Relaxed point defects in Cs2SnCaCl6 (Fm-3m)

Each is one defect in a periodic cell, named by the atoms that it adds and removes. Nearby atoms may have rearranged, and its site needn't be the most stable one. Unless it was free, the lattice is the bulk crystal's, which may come from another functional.

One Cl vacancy (Ca5Cl29Cs10Sn5, charge +1), relaxed in r2SCAN+rVV10:
49
Lattice="0 10.9201 0 -10.9201 5.46 -5.46 -5.46 5.46 10.9201" pbc="T T T"
Ca -10.919 10.92 -5.409
Cl -6.13 5.453 -2.909
Cl -10.896 10.917 -2.683
Cl -10.941 16.384 -2.724
Cl -5.329 10.931 -2.645
Cs -8.159 8.386 -2.54
Cs -8.16 13.451 -2.542
Sn -5.452 5.459 -0.091
Cl -2.669 5.458 -0.09
Cl -0.05 2.749 0.017
Cl -10.908 8.141 0.012
Cl -5.319 8.244 -0.007
Cl -0.051 8.172 0.025
Ca -5.332 10.92 0.031
Cl -2.422 10.922 -0.02
Cl -5.318 13.596 0.012
Cl -10.915 13.696 0.002
Cl -13.604 16.382 -0.015
Ca -10.9 16.379 -0.017
Sn -10.961 10.92 0.104
Cl -8.221 5.456 0.167
Cl -8.031 10.923 0.163
Cs -13.666 13.823 2.611
Cs -13.664 18.942 2.607
Cs -2.673 2.77 2.726
Cl -5.415 5.47 2.674
Cs -8.073 8.092 2.702
Cs -2.673 8.15 2.728
Cl -5.196 10.911 2.694
Cs -8.068 13.749 2.702
Cl -10.998 16.376 2.69
Cl -11.657 10.925 2.9
Cl -2.734 5.458 5.266
Ca -5.427 5.46 5.412
Cl -5.417 8.138 5.438
Ca -10.918 10.923 5.446
Cl -8.303 10.93 5.406
Sn -5.426 10.92 5.443
Cl -5.416 13.702 5.417
Cl -8.112 16.378 5.369
Cl -11.251 8.265 5.453
Sn -16.202 10.921 5.466
Cl -11.259 13.579 5.466
Sn -10.96 16.38 5.46
Cl -13.698 16.384 5.569
Cl -5.494 5.454 8.133
Cs -8.048 8.139 8.189
Cs -8.049 13.699 8.185
Cl -5.39 10.928 8.268

One Cs vacancy (Ca5Cl30Cs9Sn5, charge -1), relaxed in r2SCAN+rVV10:
49
Lattice="0 10.9201 0 -10.9201 5.46 -5.46 -5.46 5.46 10.9201" pbc="T T T"
Sn -10.896 5.495 -5.437
Cl -11.089 11.2 -2.825
Cs -8.184 13.652 -2.745
Cl -11.075 16.105 -2.642
Sn -5.482 5.493 -0.038
Cl -2.743 5.541 -0.007
Sn -10.882 10.882 -0.033
Ca -5.432 10.988 -0.001
Cl -2.717 10.952 0.007
Ca -10.924 16.309 0.02
Cl -11.015 8.049 0.125
Cl -13.681 10.879 0.12
Cl -8.093 11.231 0.135
Cl -11.088 13.603 0.144
Cl -5.256 13.694 0.106
Cl -8.274 5.129 0.152
Cl -5.378 8.33 0.164
Cl -13.613 16.324 0.19
Cs -2.656 2.768 2.693
Cs -8.217 8.15 2.651
Cs -2.776 8.205 2.726
Cl -10.905 10.887 2.707
Cl -5.269 11.042 2.688
Cl -10.922 16.293 2.734
Cs -13.655 19.09 2.676
Cl -5.33 5.438 2.756
Cs -13.616 13.614 2.79
Cs -8.177 13.631 2.78
Cl -8.22 10.803 5.245
Cl -10.802 8.147 5.265
Cl -13.558 10.64 5.276
Cl -8.153 16.4 5.32
Cl -13.744 16.639 5.284
Cl -5.424 8.124 5.447
Ca -10.906 10.852 5.42
Sn -5.457 10.918 5.449
Cl -10.757 13.512 5.37
Ca -5.456 5.454 5.453
Cl -5.491 13.701 5.463
Sn -10.949 16.339 5.474
Cl -5.598 5.454 8.146
Cl -10.752 10.632 8.081
Cs -8.134 8.202 8.163
Cl -5.662 11.017 8.213
Cs -8.251 13.684 8.213
Cl -10.738 16.663 8.267
Cl -5.585 8.325 10.759
Cl -5.609 13.69 10.785
Ca -5.488 10.982 10.902

One Ca vacancy (Ca4Cl30Cs10Sn5, charge -2), relaxed in r2SCAN+rVV10:
49
Lattice="0 10.9201 0 -10.9201 5.46 -5.46 -5.46 5.46 10.9201" pbc="T T T"
Ca -10.917 10.918 -5.439
Cl -10.779 10.915 -2.771
Cl -11.055 16.38 -2.688
Cs -8.02 8.318 -2.569
Cs -8.022 13.516 -2.567
Cl -8.253 5.46 -0.136
Cl -0.116 2.783 -0.006
Sn -5.466 5.462 0
Cl -10.821 8.134 -0.001
Cl -0.102 8.133 -0.009
Cl -5.469 8.211 0.002
Sn -10.8 10.918 -0.007
Cl -8.206 10.921 0.005
Cl -2.724 10.916 -0.008
Sn -0.125 10.919 0.007
Cl -5.468 13.629 -0.004
Cl -10.821 13.704 0.012
Ca -10.929 16.379 -0.02
Cl -2.675 5.464 0.134
Cs -2.908 2.599 2.568
Cs -8.034 8.315 2.563
Cs -2.907 8.321 2.568
Cs -8.034 13.52 2.56
Cl -11.115 16.391 2.615
Cl -5.467 10.922 2.745
Cs -13.65 13.652 2.727
Cs -13.651 19.109 2.728
Cl -5.587 5.452 2.79
Cl -10.769 10.912 2.774
Cl -13.538 10.921 5.251
Cl -8.234 10.917 5.343
Sn -5.471 10.918 5.343
Cl -2.688 10.922 5.32
Cl -5.455 8.132 5.353
Cl -5.457 13.702 5.367
Ca -5.481 5.457 5.467
Ca -10.903 10.922 5.452
Cl -10.923 13.597 5.549
Cl -10.931 8.247 5.575
Cl -13.697 16.371 5.593
Sn -10.916 16.382 5.577
Cl -8.15 16.379 5.578
Cl -2.845 5.46 5.666
Cl -5.619 5.464 8.145
Cl -10.804 10.93 8.13
Cl -10.922 16.377 8.177
Cl -5.271 10.917 8.303
Cs -8.357 8.062 8.36
Cs -8.355 13.776 8.359

One Sn vacancy (Ca5Cl30Cs10Sn4, charge -2), relaxed in r2SCAN+rVV10:
49
Lattice="0 10.9201 0 -10.9201 5.46 -5.46 -5.46 5.46 10.9201" pbc="T T T"
Cs -8.386 7.998 -2.955
Cs -8.387 13.842 -2.953
Cl -10.813 10.92 -2.755
Cl -5.51 10.906 -2.699
Cl -10.916 16.377 -2.66
Cl -0.001 2.824 0.001
Cl -8.236 5.461 -0.006
Sn -5.467 5.46 0.031
Ca -0.004 5.461 0.002
Cl -10.88 8.149 0.025
Cl -0.006 8.097 0.004
Cl -5.487 8.228 0.05
Sn -10.894 10.92 0.007
Ca -5.412 10.918 -0.013
Cl -2.8 10.921 0.012
Cl -5.491 13.607 0.044
Cl -10.877 13.69 0.036
Ca -10.936 16.38 -0.048
Cl -2.705 5.455 0.114
Cl -8.127 10.919 0.106
Cl -13.623 16.373 0.062
Cs -2.509 2.536 2.539
Cs -2.51 8.377 2.542
Cs -8.193 8.191 2.734
Cl -5.458 10.914 2.688
Cs -8.193 13.651 2.731
Cl -10.82 16.388 2.666
Cl -5.562 5.467 2.798
Cl -10.926 10.911 2.775
Cs -13.879 13.46 2.924
Cs -13.878 19.301 2.927
Cl -13.682 16.385 5.349
Cl -2.763 5.471 5.408
Cl -5.521 8.15 5.442
Cl -10.887 8.232 5.431
Cl -8.259 10.932 5.356
Cl -10.908 13.611 5.403
Cl -5.498 13.691 5.427
Sn -10.919 16.38 5.433
Ca -5.45 5.46 5.513
Cl -13.586 10.914 5.453
Ca -10.973 10.921 5.476
Sn -5.491 10.92 5.458
Cl -8.151 16.366 5.467
Cl -5.471 5.458 8.125
Cl -10.869 10.935 8.163
Cl -5.574 10.925 8.219
Cs -7.999 7.996 8.418
Cs -8.001 13.837 8.418

One interstitial Cl atom (Ca5Cl31Cs10Sn5, charge +1), relaxed in r2SCAN+rVV10:
51
Lattice="0 10.9201 0 -10.9201 5.46 -5.46 -5.46 5.46 10.9201" pbc="T T T"
Cl -10.527 10.832 -2.784
Cl -10.843 16.455 -2.652
Cs -8.263 8.189 -2.285
Cs -8.333 13.623 -2.345
Cl -2.746 10.953 -0.205
Cl -0.26 2.821 -0.127
Cl -5.471 8.264 -0.081
Sn -5.535 5.455 0.02
Ca -0.056 5.471 0.043
Sn -10.993 10.91 -0.002
Ca -5.387 10.931 -0.043
Cl -5.508 13.602 -0.036
Ca -11.001 16.379 0.012
Cl -8.325 5.39 0.064
Cl -0.303 8.123 0.122
Cl -8.122 10.933 0.112
Cl -11.064 13.711 0.093
Cl -2.744 5.447 0.227
Cl -10.898 8.116 0.259
Cs -13.799 19.071 2.299
Cs -13.846 13.741 2.385
Cs -2.659 2.552 2.505
Cs -2.747 8.352 2.609
Cs -8.113 8.344 2.676
Cl -5.403 10.915 2.665
Cs -8.123 13.47 2.679
Cl -5.928 5.486 2.778
Cl -11.237 10.994 2.769
Cl -10.282 16.316 3.044
Cl -2.815 5.351 4.975
Cl -13.094 16.349 5.057
Cl -8.508 10.88 5.341
Ca -5.476 5.452 5.405
Cl -10.467 7.866 5.438
Cl -5.6 8.132 5.439
Cl -13.529 9.262 5.436
Sn -15.742 10.928 5.427
Sn -5.694 10.926 5.448
Cl -5.715 13.696 5.433
Ca -11.354 10.893 5.452
Cl -2.775 10.952 5.46
Cl -13.503 12.552 5.503
Sn -10.7 16.362 5.484
Cl -10.423 13.949 5.569
Cl -8.251 16.415 6.032
Cl -11.166 16.429 7.938
Cl -5.073 5.428 8.085
Cl -11.042 10.831 8.109
Cs -8.192 8.309 8.342
Cl -5.448 11.015 8.263
Cs -8.08 13.651 8.408

Sn in place of one Cs atom (Ca5Cl30Cs9Sn6, charge +3), relaxed in r2SCAN+rVV10:
50
Lattice="0 10.9201 0 -10.9201 5.46 -5.46 -5.46 5.46 10.9201" pbc="T T T"
Ca -10.88 10.808 -5.427
Cl -10.938 13.493 -5.215
Cl -11.004 10.185 -2.746
Cs -8.075 13.771 -2.684
Cl -11.049 6.189 -2.556
Sn -9.342 8.169 -2.507
Cl -8.169 11.088 -0.238
Cl -5.439 13.586 -0.17
Cl -11.184 13.783 -0.238
Ca -5.47 10.903 -0.082
Cl -2.757 10.958 -0.086
Cl -8.303 5.275 -0.014
Sn -5.522 5.455 -0.038
Cl -5.413 8.244 0.002
Cl -2.629 5.257 0.075
Cl -10.439 8.197 0.091
Sn -10.93 11.07 0.109
Ca -10.966 16.43 0.126
Cl -13.621 16.646 0.087
Cs -13.75 13.603 2.521
Cl -5.526 10.954 2.628
Cs -8.059 13.584 2.626
Cs -3.158 2.735 2.742
Cs -2.984 8.14 2.701
Cs -8 8.288 2.704
Cs -13.891 19.124 2.687
Cl -5.615 5.41 2.799
Cl -10.848 11.165 2.777
Cl -11.165 16.604 2.965
Cl -8.477 16.346 5.134
Cl -11.03 13.988 5.211
Cl -13.573 10.534 5.336
Sn -10.91 16.449 5.441
Cl -2.837 5.306 5.51
Ca -5.522 5.433 5.48
Cl -10.753 7.982 5.528
Cl -5.531 8.1 5.464
Cl -8.309 10.883 5.458
Sn -5.521 10.927 5.471
Ca -10.975 11.091 5.471
Cl -15.59 13.635 5.611
Cl -5.754 13.689 5.578
Cl -13.348 16.6 5.66
Cl -10.629 16.279 7.857
Cl -10.862 10.863 8.107
Cl -5.569 5.463 8.219
Cs -8.19 8.282 8.219
Cl -5.376 10.804 8.302
Cs -8.153 13.452 8.405
Sn -5.441 16.268 10.871

Sn in place of one Cs atom (Ca5Cl30Cs9Sn6, charge +1), loosely relaxed in r2SCAN+rVV10:
50
Lattice="0 10.9201 0 -10.9201 5.46 -5.46 -5.46 5.46 10.9201" pbc="T T T"
Cl -11.017 10.146 -2.805
Cs -7.876 13.625 -2.763
Sn -9.325 8.161 -2.726
Cl -11.105 6.265 -2.639
Cl -8.286 5.16 -0.302
Cl -11.326 13.769 -0.24
Sn -5.504 5.469 -0.059
Ca -0.032 5.434 -0.012
Cl -10.249 8.206 -0.03
Cl -5.379 8.297 0.008
Ca -5.493 10.953 -0.022
Cl -2.767 11.134 0.022
Cl -8.194 11.282 0.025
Cl -5.464 13.656 0.035
Ca -10.91 16.426 0.017
Cl -13.565 16.779 0.049
Cl -2.702 5.19 0.13
Sn -10.917 11.034 0.067
Cl -0.382 8.102 0.322
Cs -3.047 8.157 2.717
Cl -10.978 10.892 2.705
Cl -5.511 10.902 2.683
Cs -13.577 13.726 2.653
Cl -10.816 16.449 2.657
Cs -3.179 2.751 2.766
Cl -5.602 5.482 2.803
Cs -8.184 13.708 2.767
Cs -13.647 19.085 2.768
Cs -8.094 8.187 2.858
Cl -8.22 10.886 5.347
Cl -10.911 13.549 5.285
Cl -10.751 8.194 5.379
Cl -2.799 5.181 5.492
Ca -5.489 5.421 5.491
Cl -13.612 10.531 5.479
Ca -10.938 10.894 5.455
Sn -5.482 10.933 5.475
Cl -15.701 13.666 5.509
Cl -5.707 13.66 5.476
Sn -10.961 16.37 5.481
Cl -8.191 16.418 5.53
Cl -13.778 16.785 5.514
Cl -5.344 8.091 5.565
Cs -8.22 8.178 8.135
Cl -10.695 10.783 8.125
Cs -8.378 13.651 8.123
Cl -5.49 5.311 8.22
Cl -10.797 16.507 8.226
Cl -5.556 10.89 8.264
Sn -5.487 16.242 10.867

Sn in place of one Ca atom (Ca4Cl30Cs10Sn6, charge +2), relaxed in r2SCAN+rVV10:
50
Lattice="0 10.9201 0 -10.9201 5.46 -5.46 -5.46 5.46 10.9201" pbc="T T T"
Cl -5.585 5.464 -2.757
Cs -8.292 8.14 -2.789
Cl -10.964 10.921 -2.806
Cs -8.294 13.701 -2.789
Cl -10.884 16.379 -2.664
Cl -5.481 10.927 -2.464
Cl -2.711 5.466 -0.11
Sn -5.464 5.46 -0.003
Cl -10.954 8.151 0.035
Cl -5.473 8.378 -0.01
Cl -13.555 10.92 -0.027
Sn -10.922 10.922 0.013
Cl -7.921 10.934 0.018
Sn -5.463 10.924 -0.003
Cl -3.004 10.913 -0.03
Cl -5.45 13.474 -0.004
Cl -10.97 13.691 0.028
Ca -10.92 16.381 0.039
Cl -8.215 5.455 0.097
Cl -13.618 16.384 0.123
Cl -5.441 10.921 2.454
Cs -13.651 13.646 2.726
Cs -13.652 19.115 2.726
Cs -2.633 2.781 2.784
Cl -5.338 5.454 2.751
Cs -8.251 8.148 2.824
Cs -2.634 8.139 2.784
Cl -11.026 10.924 2.758
Cs -8.248 13.695 2.828
Cl -10.903 16.378 2.815
Cl -13.687 16.375 5.328
Cl -10.99 8.231 5.421
Cl -10.978 13.611 5.428
Cl -16.35 13.689 5.42
Sn -10.955 16.382 5.449
Cl -8.122 16.387 5.422
Cl -16.336 19.069 5.42
Ca -5.422 5.458 5.458
Cl -5.393 8.148 5.483
Cl -13.748 10.922 5.484
Ca -10.962 10.921 5.457
Cl -8.262 10.916 5.492
Sn -5.43 10.919 5.458
Cl -5.404 13.69 5.49
Cs -8.134 8.231 8.085
Cl -5.481 10.915 8.093
Cs -8.14 13.601 8.083
Cl -5.35 5.46 8.157
Sn -5.461 5.459 10.903
Ca -5.467 10.919 10.87
